Relaxed surfaces of ScFeGe (P-62m)

Miller indices refer to the conventional cell with roughly a = 6.6 Å, c = 4.0 Å. A slab's termination, or an adsorbate's site, needn't be the most stable one. Unless it was free, the lattice is the bulk crystal's, which may come from another functional.

A (0001) slab (18 Fe, 18 Ge and 18 Sc atoms), relaxed in r2SCAN with the first 26 atoms held:
54
Lattice="6.5197 0 0 0 11.2613 0 0 0 24.9227" pbc="T T F"
Ge 0.011 0 6.012
Ge 3.27 5.631 6.012
Sc 2.741 0 6.323
Sc 5.153 2.354 6.307
Sc 1.893 3.277 6.307
Sc 6.001 5.631 6.323
Sc 1.893 7.985 6.307
Sc 5.153 8.907 6.307
Fe 0.712 1.23 8.138
Fe 3.971 4.401 8.138
Fe 3.971 6.86 8.138
Fe 0.712 10.032 8.138
Fe 5.078 0 8.151
Ge 3.265 1.882 8.224
Ge 0.005 3.749 8.224
Fe 1.818 5.631 8.151
Ge 0.005 7.512 8.224
Ge 3.265 9.38 8.224
Ge 0.011 0 10.209
Sc 2.752 0 10.209
Sc 5.141 2.376 10.209
Sc 1.881 3.255 10.209
Ge 3.271 5.631 10.209
Sc 6.012 5.631 10.209
Sc 1.881 8.007 10.209
Sc 5.141 8.885 10.209
Fe 5.064 0 12.215
Fe 0.723 1.243 12.211
Ge 3.261 1.881 12.2
Ge 0.001 3.75 12.2
Fe 3.983 4.388 12.211
Fe 1.804 5.631 12.215
Fe 3.983 6.873 12.211
Ge 0.001 7.511 12.2
Ge 3.261 9.381 12.2
Fe 0.723 10.019 12.211
Ge 0.002 0 14.233
Sc 2.78 0 14.22
Sc 5.12 2.406 14.229
Sc 1.86 3.224 14.229
Ge 3.262 5.631 14.233
Sc 6.039 5.631 14.22
Sc 1.86 8.037 14.229
Sc 5.12 8.855 14.229
Fe 5.012 0 16.233
Fe 0.76 1.301 16.228
Fe 4.02 4.329 16.228
Fe 1.752 5.631 16.233
Fe 4.02 6.932 16.228
Fe 0.76 9.96 16.228
Ge 3.252 1.889 16.28
Ge 6.511 3.741 16.28
Ge 6.511 7.52 16.28
Ge 3.252 9.372 16.28

A (0001) slab with H added as an adsorbate (18 Fe, 18 Ge, 1 H and 18 Sc atoms, net moment 3.1 μB), relaxed in r2SCAN with the first 28 atoms held:
55
Lattice="6.5197 0 0 0 11.2613 0 0 0 24.9227" pbc="T T F"
Ge 3.255 1.89 6.134
Ge 6.515 3.741 6.134
Ge 6.515 7.521 6.134
Ge 3.255 9.371 6.134
Fe 5.015 0 6.18
Fe 0.765 1.301 6.187
Fe 4.024 4.33 6.187
Fe 1.755 5.631 6.18
Fe 4.024 6.931 6.187
Fe 0.765 9.961 6.187
Ge 0.004 0 8.183
Sc 2.782 0 8.194
Sc 5.123 2.406 8.184
Sc 1.863 3.225 8.184
Ge 3.264 5.631 8.183
Sc 6.042 5.631 8.194
Sc 1.863 8.036 8.184
Sc 5.123 8.856 8.184
Fe 5.071 0 10.209
Fe 0.718 1.244 10.209
Ge 3.264 1.882 10.209
Ge 0.004 3.749 10.209
Fe 3.978 4.386 10.209
Fe 1.811 5.631 10.209
Fe 3.978 6.875 10.209
Ge 0.004 7.513 10.209
Ge 3.264 9.379 10.209
Fe 0.718 10.017 10.209
Sc 5.145 2.385 12.185
Sc 1.878 3.253 12.187
Ge 3.273 5.633 12.228
Sc 6.016 5.628 12.201
Sc 1.878 8.015 12.203
Sc 5.138 8.875 12.197
Ge 0.011 11.258 12.239
Sc 2.756 11.258 12.181
Ge 3.266 1.883 14.139
Ge 0.01 3.738 14.205
Ge 0.006 7.508 14.196
Ge 3.266 9.388 14.199
Fe 5.076 0.007 14.285
Fe 0.714 1.239 14.291
Fe 3.972 4.393 14.288
Fe 1.82 5.625 14.272
Fe 3.968 6.865 14.286
Fe 0.711 10.03 14.306
Sc 2.74 0.057 16.102
Sc 5.101 2.35 16.119
Sc 1.926 3.236 16.117
Sc 5.998 5.623 16.1
Sc 1.905 7.979 16.102
Sc 5.153 8.903 16.108
Ge 0.006 0.012 16.403
Ge 3.267 5.614 16.411
H 3.256 1.88 17.098

A (0001) slab (18 Fe, 18 Ge and 18 Sc atoms), relaxed in r2SCAN with the first 28 atoms held:
54
Lattice="6.5197 0 0 0 11.2613 0 0 0 24.9227" pbc="T T F"
Ge 3.255 1.89 6.134
Ge 6.515 3.741 6.134
Ge 6.515 7.521 6.134
Ge 3.255 9.371 6.134
Fe 5.015 0 6.18
Fe 0.765 1.301 6.187
Fe 4.024 4.33 6.187
Fe 1.755 5.631 6.18
Fe 4.024 6.931 6.187
Fe 0.765 9.961 6.187
Ge 0.004 0 8.183
Sc 2.782 0 8.194
Sc 5.123 2.406 8.184
Sc 1.863 3.225 8.184
Ge 3.264 5.631 8.183
Sc 6.042 5.631 8.194
Sc 1.863 8.036 8.184
Sc 5.123 8.856 8.184
Fe 5.071 0 10.209
Fe 0.718 1.244 10.209
Ge 3.264 1.882 10.209
Ge 0.004 3.749 10.209
Fe 3.978 4.386 10.209
Fe 1.811 5.631 10.209
Fe 3.978 6.875 10.209
Ge 0.004 7.513 10.209
Ge 3.264 9.379 10.209
Fe 0.718 10.017 10.209
Ge 0.011 0 12.229
Sc 2.757 0 12.191
Sc 5.138 2.384 12.2
Sc 1.878 3.247 12.2
Ge 3.272 5.631 12.229
Sc 6.017 5.63 12.19
Sc 1.879 8.014 12.199
Sc 5.138 8.877 12.2
Ge 3.265 1.88 14.193
Ge 0.006 3.752 14.192
Ge 0.007 7.51 14.191
Ge 3.265 9.382 14.192
Fe 5.078 0.001 14.271
Fe 0.712 1.232 14.29
Fe 3.973 4.399 14.289
Fe 1.819 5.63 14.271
Fe 3.973 6.862 14.29
Fe 0.711 10.03 14.29
Sc 2.739 0.001 16.097
Sc 5.154 2.352 16.11
Sc 1.894 3.278 16.112
Sc 5.998 5.631 16.096
Sc 1.894 7.983 16.111
Sc 5.154 8.909 16.108
Ge 0.009 -0.001 16.41
Ge 3.269 5.631 16.411
